Relaxed structures from a DFT study of these cases:
- a Si dangling bond (backed by two Si and one O) with Sb in place of the Si near the interface of HfO2 on Si(001)
- a Si dangling bond (backed by two Si and one O) near the interface of HfO2 on Si(001)

They can include metastable forms and reference structures, such as a clean host or a free molecule. Learned potentials proposed many of the starting structures, and made any amorphous part.

A periodic cell (H3Hf39O90SbSi103, charge -2), relaxed in HSE06:
236
Lattice="10.8885 0 0 0 10.8885 0 -0.3885 -0.5417 31.6355" pbc="T T T"
O 1.456 9.461 0.179
O 6.62 9.724 0.196
O 1.253 4.227 0.328
Si 0.221 10.518 0.402
Si 7.698 8.484 0.452
Si 5.547 0.007 0.619
Si 2.431 3.114 0.604
Si 5.915 5.013 0.731
Si 0.019 5.256 0.652
Si 2.506 8.335 0.736
Si 7.558 3.255 0.835
Si 1.258 1.374 1.722
Si 9.421 9.535 1.754
Si 4.05 4.158 1.943
Si 6.745 6.863 1.913
Si 4.022 9.633 1.937
Si 6.685 1.467 2.039
Si 9.384 4.132 2.009
Si 1.211 6.836 1.959
Si 2.607 0.107 3.225
Si 8.145 0.053 3.211
Si 10.795 2.687 3.206
Si 10.722 8.222 3.247
Si 2.659 5.523 3.272
Si 8.107 5.577 3.342
Si 5.353 8.213 3.264
Si 5.289 2.774 3.376
Si 9.453 1.393 4.625
Si 1.273 4.106 4.565
Si 6.697 4.181 4.64
Si 3.976 6.89 4.646
Si 1.231 9.607 4.57
Si 6.744 9.593 4.578
Si 3.932 1.41 4.681
Si 9.449 6.897 4.701
Si 8.079 2.79 5.95
Si 5.359 0.046 5.959
Si 10.79 0.048 5.991
Si 2.594 2.792 6.006
Si -0.062 5.484 5.963
Si 5.332 5.525 6.005
Si 2.592 8.252 5.957
Si 8.061 8.259 6.002
Si 1.24 1.424 7.348
Si 6.712 1.435 7.316
Si 9.439 4.146 7.319
Si 1.267 6.864 7.339
Si 6.698 6.894 7.344
Si 3.976 9.587 7.317
Si 3.97 4.154 7.36
Si 9.421 9.6 7.367
Si 2.622 0.064 8.672
Si 8.056 0.086 8.704
Si 5.355 2.786 8.691
Si 10.778 2.791 8.697
Si 2.617 5.516 8.724
Si 8.078 5.525 8.664
Si 5.318 8.231 8.694
Si 10.779 8.218 8.701
Si 3.973 1.418 10.032
Si 6.721 4.181 10.026
Si 1.266 9.591 10.037
Si 6.66 9.617 10.038
Si 9.424 1.446 10.064
Si 1.247 4.139 10.074
Si 3.991 6.866 10.084
Si 9.415 6.862 10.067
Si -0.071 0.087 11.393
Si 5.289 0.062 11.419
Si 2.644 2.776 11.407
Si 8.071 2.839 11.392
Si -0.12 5.49 11.436
Si 5.364 5.5 11.431
Si 2.616 8.239 11.41
Si 8.007 8.239 11.37
Si 6.631 1.518 12.679
Si 9.382 9.625 12.661
Si 1.307 1.424 12.791
Si 4.022 4.101 12.786
Si 9.413 4.148 12.833
Si 1.288 6.844 12.753
Si 6.683 6.9 12.797
Si 3.937 9.583 12.824
Si 8.014 0.178 13.924
Si -0.17 8.22 13.97
Si -0.044 2.783 14.149
Si 2.69 5.477 14.12
Si 2.621 0.07 14.232
Si 5.35 2.756 14.225
Si 8.005 5.505 14.164
Si 5.278 8.215 14.188
Si 9.316 1.496 15.342
Si 6.677 9.756 15.284
Si 9.493 6.822 15.408
Si 1.159 9.498 15.41
Si 1.331 4.151 15.524
Si 6.694 4.166 15.583
Si 3.956 6.811 15.635
Si 4.058 1.341 15.678
Si 8.111 8.385 16.406
Si 10.338 -0.223 16.51
Si 2.002 7.684 16.629
Si 0.361 5.928 16.716
Si 2.92 3.011 16.903
Si 5.447 -0.113 17.058
Sb 8.382 3.067 17.074
Si 5.164 5.247 17.06
O 9.212 9.518 17.152
O 6.978 7.676 17.291
O 4.031 4.09 17.533
O 4.634 9.545 17.845
O 10.623 0.422 17.997
H 2.171 8.106 18.033
O 6.228 0.589 18.26
O 2.37 2.385 18.327
O 0.103 5.547 18.265
O 5.746 5.772 18.508
Hf 5.941 7.957 19.002
Hf 9.245 10.159 19.237
Hf 0.991 1.334 19.44
O 7.725 8.916 19.368
O 1.605 10.213 19.511
O 3.845 7.758 19.611
Hf 3.577 9.848 19.688
O 8.219 0.854 19.829
O 10.578 2.776 19.787
O 8.544 6.086 19.806
O 5.866 2.963 19.916
Hf 10.075 4.783 19.852
O 4.125 0.962 20.007
Hf 3.853 3.109 20.166
O 10.112 8.663 20.24
Hf 6.213 0.875 20.327
Hf 6.789 4.914 20.38
O 2.422 4.504 20.501
O 5.453 9.652 20.503
O 8.455 3.72 20.601
O 6.497 7.093 20.733
O 10.507 0.308 20.784
O 4.772 4.987 21.015
O 2.028 1.94 21.067
Hf 3.281 6.52 21.131
Hf 8.386 7.783 21.13
Hf 9.151 1.951 21.32
O 0.246 5.161 21.499
Hf 0.774 9.48 21.455
O 1.45 7.535 21.577
O 2.829 9.984 21.641
O 7.625 9.727 21.838
O 7.219 1.81 21.966
O 4.022 2.808 22.21
Hf 1.575 3.713 22.26
O 4.369 7.606 22.298
O 6.844 4.911 22.433
O 9.069 6.25 22.4
O 5.217 0.349 22.588
Hf 3.232 0.818 22.627
O 10.605 2.729 22.568
Hf 5.684 9.036 22.633
O 10.073 8.589 22.76
O 3.001 5.321 22.933
Hf 0.09 6.647 22.957
Hf 5 4.422 23.177
O 7.366 7.882 23.278
O 0.86 10.429 23.332
O 9.08 0.726 23.376
O 1.981 2.104 23.626
Hf 8.569 9.659 23.67
Hf 6.751 1.386 23.875
O 0.806 4.936 24.026
Hf 7.763 5.94 23.976
Hf 0.15 1.37 24.051
O 6.102 3.174 24.268
O 1.572 7.597 24.339
O 3.217 -0.337 24.408
O 6.627 10.278 24.386
O 5.648 5.9 24.494
O 4.929 8.51 24.686
O 9.871 6.562 24.816
Hf 2.574 5.857 24.906
O 3.634 4.093 25.09
O 8.496 4.341 25.163
Hf 1.581 9.493 25.162
O 5.036 1.312 25.48
O 0.178 2.753 25.511
O 7.895 1.406 25.715
Hf 10.439 4.695 25.727
O 8.816 9.511 25.665
Hf 4.766 10.226 25.736
O 0.695 0.323 25.795
O 7.573 6.924 25.86
Hf 5.595 7.192 26.047
Hf 4.258 2.851 26.451
O 1.35 5.495 26.494
O 3.588 6.709 26.472
Hf 9.347 7.675 26.528
Hf 7.691 3.194 26.733
O 0.283 8.625 26.706
O 3.053 9.359 26.655
O 5.832 4.068 26.864
O 6.166 9.152 26.982
Hf 7.94 -0.173 27.217
Hf 0.391 1.736 27.329
O 9.673 3.28 27.312
O 2.391 2.602 27.373
O 9.853 5.893 27.479
O 9.76 0.378 27.839
O 4.4 0.31 27.875
O 7.066 1.664 27.985
Hf 2.189 6.502 28.049
O 5.969 6.693 28.118
O 8.832 8.782 28.191
O 1.371 0.104 28.516
Hf 3.037 9.805 28.573
O 7.746 4.294 28.68
O 3.559 5.205 28.717
Hf -0.152 9.621 28.658
O 4.649 2.89 28.765
Hf 5.761 4.81 28.837
O 1.623 8.32 28.912
Hf 9.944 4.517 28.989
O 6.926 -0.481 29.094
O 0.403 2.87 29.091
Hf 6.393 8.456 29.107
Hf 5.583 1.093 29.225
Hf 2.374 3.531 29.183
O 1.083 5.246 29.156
O 4.47 8.704 29.405
O 7.466 7.476 30.55
O 10.222 10.166 30.518
O 2.711 2.396 30.777
O 5.431 4.824 30.791
O 4.763 0.292 30.909
O 9.763 5.063 30.907
H 7.434 2.319 31.03
H 2.776 7.106 31.227
